Relaxed structures from a DFT study of a free-standing (101) film of 7 cation layers cut from rutile (P42/mnm) GeO2; bare

They can include metastable forms, forms that only their symmetry keeps from distorting, and reference structures, such as a clean host or a free molecule. Many lattices were held, and may come from another functional. Learned potentials proposed many of the starting structures, and made any amorphous part.

A film (14 Ge and 28 O atoms), relaxed in r2SCAN+rVV10:
42
Lattice="4.4042 0 0 0 5.2593 0 0 0 30.5" pbc="T T F"
O 2.807 1.562 6.987
O 2.934 4.195 7.062
Ge 2.275 0.239 8.028
Ge 2.332 2.889 8.055
O 1.046 4.198 8.695
O 1.279 1.583 8.91
O 3.224 0.211 9.645
O 3.347 2.834 9.628
Ge 0.032 4.17 10.324
Ge 2.201 1.523 10.534
O 0.927 0.348 11.205
O 1.248 3.003 11.205
O 3.5 4.291 12.041
O 3.107 1.667 12.111
Ge 0.003 0.461 12.84
Ge 2.198 3.154 12.836
O 0.887 1.961 13.582
O 1.318 4.599 13.609
O 3.53 0.564 14.499
O 3.083 3.207 14.495
Ge 0.007 2.051 15.231
Ge 2.209 4.68 15.269
O 1.328 0.908 16.001
O 0.881 3.525 16.005
O 3.52 2.134 16.891
O 3.089 4.771 16.918
Ge 2.204 1.013 17.661
Ge 4.4 3.579 17.664
O 0.905 5.066 18.389
O 1.297 2.442 18.459
O 3.128 1.126 19.296
O 3.45 3.729 19.295
Ge 4.402 5.209 19.966
Ge 2.234 2.563 20.176
O 1.022 1.263 20.855
O 1.144 3.899 20.873
O 3.48 5.15 21.59
O 3.248 2.535 21.805
Ge 0.129 3.845 22.445
Ge 0.073 1.235 22.471
O 0.732 2.538 23.438
O 0.605 5.172 23.513

A film (14 Ge and 28 O atoms), relaxed in r2SCAN+rVV10:
42
Lattice="4.4042 0 0 0 5.2593 0 0 0 30.4" pbc="T T F"
O 3.657 1.342 7.02
O 2.952 3.972 7.02
Ge 2.544 0.189 7.884
Ge 4.064 2.819 7.883
O 1.408 1.454 8.558
O 0.797 4.084 8.556
O 3.12 0.068 9.604
O 3.491 2.698 9.603
Ge 2.16 1.541 10.292
Ge 0.047 4.17 10.29
O 0.881 0.403 11.043
O 1.326 3.035 11.042
O 3.06 1.617 11.962
O 3.551 4.246 11.961
Ge 4.395 0.478 12.708
Ge 2.216 3.112 12.709
O 0.864 1.974 13.441
O 1.341 4.603 13.451
O 3.539 0.552 14.374
O 3.07 3.183 14.376
Ge 0.004 2.045 15.105
Ge 2.203 4.674 15.126
O 1.331 0.908 15.861
O 0.871 3.525 15.867
O 3.522 2.122 16.764
O 3.08 4.761 16.782
Ge 2.202 1.003 17.526
Ge 4.395 3.574 17.53
O 1.297 2.436 18.322
O 0.899 5.061 18.252
O 3.124 1.116 19.163
O 3.448 3.721 19.161
Ge 4.4 5.202 19.832
Ge 2.231 2.554 20.041
O 1.019 1.254 20.721
O 1.142 3.891 20.738
O 3.478 5.141 21.456
O 3.246 2.525 21.67
Ge 0.07 1.225 22.338
Ge 0.126 3.834 22.311
O 0.73 2.528 23.303
O 0.6 5.161 23.38

A film (14 Ge and 28 O atoms), relaxed in r2SCAN+rVV10:
42
Lattice="4.4042 0 0 0 5.2593 0 0 0 30.2" pbc="T T F"
O 3.656 1.339 7.009
O 2.952 3.968 7.009
Ge 2.541 0.187 7.871
Ge 4.067 2.817 7.871
O 1.408 1.459 8.543
O 0.796 4.089 8.542
O 3.115 0.069 9.592
O 3.493 2.699 9.591
Ge 2.158 1.545 10.277
Ge 0.046 4.175 10.277
O 0.876 0.411 11.026
O 1.329 3.041 11.026
O 3.055 1.618 11.949
O 3.554 4.247 11.949
Ge 4.395 0.485 12.693
Ge 2.214 3.115 12.693
O 0.857 1.983 13.427
O 1.348 4.613 13.427
O 3.547 0.551 14.365
O 3.062 3.181 14.365
Ge 0.001 2.051 15.1
Ge 2.203 4.68 15.1
O 1.345 0.922 15.834
O 0.86 3.551 15.834
O 3.55 2.12 16.772
O 3.059 4.75 16.772
Ge 2.193 0.99 17.506
Ge 0.012 3.619 17.505
O 1.351 2.488 18.249
O 0.853 5.117 18.249
O 3.078 1.067 19.173
O 3.531 3.696 19.173
Ge 2.248 2.563 19.922
Ge 4.361 5.193 19.922
O 0.914 1.408 20.608
O 1.29 4.038 20.607
O 3.611 0.019 21.656
O 2.998 2.649 21.656
Ge 0.341 1.287 22.329
Ge 1.863 3.917 22.328
O 1.455 0.135 23.191
O 0.749 2.765 23.191

A film (14 Ge and 28 O atoms), relaxed in r2SCAN+rVV10:
42
Lattice="4.4042 0 0 0 5.2593 0 0 0 30.3" pbc="T T F"
O 2.744 3.86 6.99
O 3.281 1.013 7.077
Ge 2.916 2.46 7.941
Ge 2.196 5.176 8.079
O 1.455 1.597 8.7
O 0.811 4.234 8.681
O 3.064 0.038 9.715
O 3.48 2.678 9.653
Ge 0.041 4.166 10.319
Ge 2.161 1.507 10.478
O 0.84 0.413 11.146
O 1.309 3.034 11.143
O 3.051 1.615 12.092
O 3.545 4.232 12.052
Ge 4.386 0.461 12.816
Ge 2.199 3.13 12.81
O 0.848 1.979 13.544
O 1.34 4.615 13.551
O 3.54 0.546 14.487
O 3.052 3.182 14.484
Ge 4.399 2.052 15.214
Ge 2.198 4.68 15.227
O 1.338 0.923 15.955
O 0.852 3.553 15.954
O 3.544 2.122 16.891
O 3.052 4.751 16.897
Ge 2.186 0.995 17.626
Ge 0.005 3.621 17.627
O 1.346 2.493 18.37
O 0.845 5.122 18.37
O 3.07 1.071 19.295
O 3.525 3.699 19.296
Ge 2.241 2.568 20.044
Ge 4.355 5.198 20.043
O 0.905 1.416 20.728
O 1.286 4.046 20.729
O 3.602 0.026 21.778
O 2.993 2.655 21.779
Ge 0.327 1.305 22.448
Ge 1.863 3.935 22.449
O 1.445 0.153 23.309
O 0.745 2.782 23.31
